Relaxed crystal structures

AgPdNbO4 (I4/mmm), relaxed in r2SCAN:
{"group": "I4/mmm", "cell": {"a": 4.026, "c": 24.391}, "sites": [["Ag", "4e", 0, 0, 0.1012], ["Pd", "4c", 0, 0.5, 0], ["Nb", "4e", 0, 0, 0.3236], ["O", "2a", 0, 0, 0], ["O", "2b", 0, 0, 0.5], ["O", "4e", 0, 0, 0.2544], ["O", "8g", 0, 0.5, 0.1545]]}

AgPdNbO4 (Imma), relaxed in r2SCAN:
{"group": "Imma", "cell": {"a": 6.046, "b": 5.712, "c": 10.984}, "sites": [["Pd", "4a", 0, 0, 0], ["Nb", "4d", 0.25, 0.25, 0.75], ["Ag", "4e", 0, 0.25, 0.4219], ["O", "8h", 0, 0.973, 0.2682], ["O", "8i", 0.2129, 0.25, 0.9347]]}

AgPdNbO4 (Ama2), relaxed in r2SCAN:
{"group": "Ama2", "cell": {"a": 5.497, "b": 15.532, "c": 4.177}, "sites": [["Ag", "4b", 0.25, 0.0946, 0], ["Pd", "4b", 0.25, 0.244, 0.364], ["Nb", "4b", 0.25, 0.4128, 0.0158], ["O", "4a", 0, 0, 0.5878], ["O", "4b", 0.25, 0.4162, 0.5834], ["O", "8c", 0.0098, 0.3178, 0.1165]]}

AgPdNbO4 (Cc), relaxed in r2SCAN:
{"group": "Cc", "cell": {"a": 4.082, "b": 77.628, "c": 5.468, "beta": 89.82}, "sites": [["Nb", "4a", 0.94, 0.0175, 0.515], ["Nb", "4a", 0.94, 0.0535, 0.0146], ["Nb", "4a", 0.9395, 0.0885, 0.5136], ["Nb", "4a", 0.9384, 0.1243, 0.0138], ["Nb", "4a", 0.9421, 0.1593, 0.5073], ["Ag", "4a", 0.4619, 0.0184, 0.012], ["Ag", "4a", 0.4618, 0.0526, 0.512], ["Ag", "4a", 0.4613, 0.0893, 0.0113], ["Ag", "4a", 0.461, 0.1239, 0.5132], ["Ag", "4a", 0.4325, 0.1622, 0.0077], ["O", "4a", 0.4861, 0.0177, 0.5025], ["O", "4a", 0.4861, 0.0533, 0.0031], ["O", "4a", 0.4862, 0.0887, 0.5044], ["O", "4a", 0.4866, 0.1241, 0.0045], ["O", "4a", 0.4956, 0.1587, 0.5167], ["O", "4a", -0.0111, 0.0037, 0.1992], ["O", "4a", -0.0116, 0.0389, 0.2994], ["O", "4a", -0.0122, 0.0321, 0.7995], ["O", "4a", -0.0116, 0.0747, 0.2006], ["O", "4a", -0.0101, 0.0674, 0.7009], ["O", "4a", -0.0101, 0.1099, 0.3037], ["O", "4a", -0.012, 0.1032, 0.8012], ["O", "4a", 0.9878, 0.1452, 0.208], ["O", "4a", 0.9984, 0.1392, 0.7158], ["O", "4a", 0.0312, 0.1794, 0.2733], ["O", "4a", 0.0222, 0.1782, 0.7559], ["Pd", "4a", 0.2711, 0.1937, 0.5169], ["Pd", "4a", 0.7947, 0.1926, 0.0151], ["O", "4a", 0.5421, 0.2071, 0.2654], ["O", "4a", 0.5404, 0.207, 0.7677], ["Pd", "4a", 0.7898, 0.2214, 0.517], ["Pd", "4a", 0.2928, 0.2214, 0.0168], ["O", "4a", 0.0403, 0.2357, 0.2668], ["O", "4a", 0.0399, 0.2357, 0.7675], ["Pd", "4a", 0.2903, 0.25, 0.5172]]}

AgPdNbO4 (P21/m), relaxed in r2SCAN:
{"group": "P2_1/m", "cell": {"a": 4.758, "b": 9.983, "c": 7.899, "beta": 95.27}, "sites": [["Ag", "4f", 0.2135, 0.1095, 0.009], ["Pd", "2e", 0.1761, 0.25, 0.3145], ["Pd", "2e", 0.7461, 0.25, 0.7076], ["Nb", "4f", 0.2738, 0.0007, 0.6442], ["O", "4f", 0.0531, 0.6099, 0.4233], ["O", "4f", 0.0949, 0.6124, 0.7934], ["O", "4f", 0.4228, 0.1089, 0.4326], ["O", "4f", 0.4987, 0.6058, 0.195]]}

AgPdNbO4 (C2), relaxed in r2SCAN:
{"group": "C2", "cell": {"a": 9.695, "b": 8.443, "c": 5.02, "beta": 118.01}, "sites": [["Ag", "4c", 0.0675, 0, 0.313], ["Pd", "4c", 0.2498, 0.2713, 0.757], ["Nb", "2a", 0, 0.3989, 0], ["Nb", "2b", 0, 0.6409, 0.5], ["O", "4c", 0.1098, 0.7935, 0.8013], ["O", "4c", 0.1151, 0.254, 0.311], ["O", "4c", 0.1299, 0.4568, 0.8007], ["O", "4c", 0.1317, 0.5859, 0.3005]]}

AgPdNbO4 (Pmna), relaxed in r2SCAN:
{"group": "Pmna", "cell": {"a": 5.47, "b": 4.135, "c": 15.701}, "sites": [["Ag", "4h", 0, 0.1323, 0.3475], ["Pd", "2a", 0, 0, 0], ["Pd", "2c", 0.5, 0.5, 0], ["Nb", "4h", 0, 0.353, 0.8367], ["O", "4g", 0.25, 0.7141, 0.25], ["O", "4h", 0, 0.2095, 0.1678], ["O", "8i", 0.2453, 0.263, 0.931]]}

AgPdNbO4 (Imm2), relaxed in r2SCAN:
{"group": "Imm2", "cell": {"a": 5.51, "b": 16.09, "c": 4.049}, "sites": [["Nb", "4d", 0.5, 0.094, 0.92], ["O", "4d", 0.5, 0.095, 0.4725], ["O", "4c", 0.2654, 0, -0.0289], ["O", "8e", 0.2529, 0.1829, 0.0077], ["Ag", "4d", 0, 0.0899, 0.3847], ["Pd", "4d", 0.5, 0.2565, 0.2483]]}

AgPdNbO4 (Ama2), no spin, relaxed in r2SCAN:
{"group": "Ama2", "cell": {"a": 5.5, "b": 77.795, "c": 4.114}, "sites": [["Nb", "4b", 0.75, 0.0179, 0.9383], ["Nb", "4b", 0.25, 0.0537, 0.9381], ["Nb", "4b", 0.75, 0.0895, 0.9378], ["Nb", "4b", 0.25, 0.1252, 0.9357], ["Nb", "4b", 0.75, 0.1605, 0.935], ["Ag", "4b", 0.25, 0.0179, 0.4383], ["Ag", "4b", 0.75, 0.0537, 0.4382], ["Ag", "4b", 0.25, 0.0896, 0.4377], ["Ag", "4b", 0.75, 0.1252, 0.4385], ["Ag", "4b", 0.25, 0.1629, 0.4177], ["O", "4b", 0.75, 0.0179, 0.4913], ["O", "4b", 0.25, 0.0537, 0.4911], ["O", "4b", 0.75, 0.0894, 0.4907], ["O", "4b", 0.25, 0.125, 0.4899], ["O", "4b", 0.75, 0.1598, 0.4933], ["O", "4a", 0, 0, -0.0014], ["O", "8c", -0.0001, 0.0358, -0.0014], ["O", "8c", 0.0003, 0.0716, -0.0016], ["O", "8c", -0.0011, 0.1074, -0.0021], ["O", "8c", 0.0036, 0.1433, -0.0019], ["O", "8c", 0.5078, 0.1797, 0.0217], ["Pd", "4b", 0.75, 0.1945, 0.2651], ["Pd", "4b", 0.25, 0.1933, 0.7868], ["O", "8c", 0.4986, 0.2076, 0.5341], ["Pd", "4b", 0.75, 0.2218, 0.7827], ["Pd", "4b", 0.25, 0.2218, 0.2854], ["O", "8c", 0.4997, 0.2359, 0.0328], ["Pd", "4b", 0.75, 0.25, 0.283]]}

AgPdNbO4 (Pca21), relaxed in r2SCAN:
{"group": "Pca2_1", "cell": {"a": 5.465, "b": 15.574, "c": 8.189}, "sites": [["Ag", "4a", 0.2488, 0.2241, 0], ["Ag", "4a", 0.2502, 0.5858, 0.0123], ["Pd", "4a", 0.2428, 0.9334, 0.4236], ["Pd", "4a", 0.2484, 0.0721, 0.683], ["Nb", "4a", 0.2466, 0.4111, 0.747], ["Nb", "4a", 0.2461, 0.7627, 0.7535], ["O", "4a", 0.0028, 0.8557, 0.3024], ["O", "4a", 0.0065, 0.9995, 0.0575], ["O", "4a", 0.0171, 0.8629, 0.7948], ["O", "4a", 0.039, 0.5163, 0.7708], ["O", "4a", 0.0418, 0.6634, 0.2972], ["O", "4a", 0.0527, 0.307, 0.2569], ["O", "4a", 0.2159, 0.7583, 0.0326], ["O", "4a", 0.2249, 0.4116, 0.5224]]}
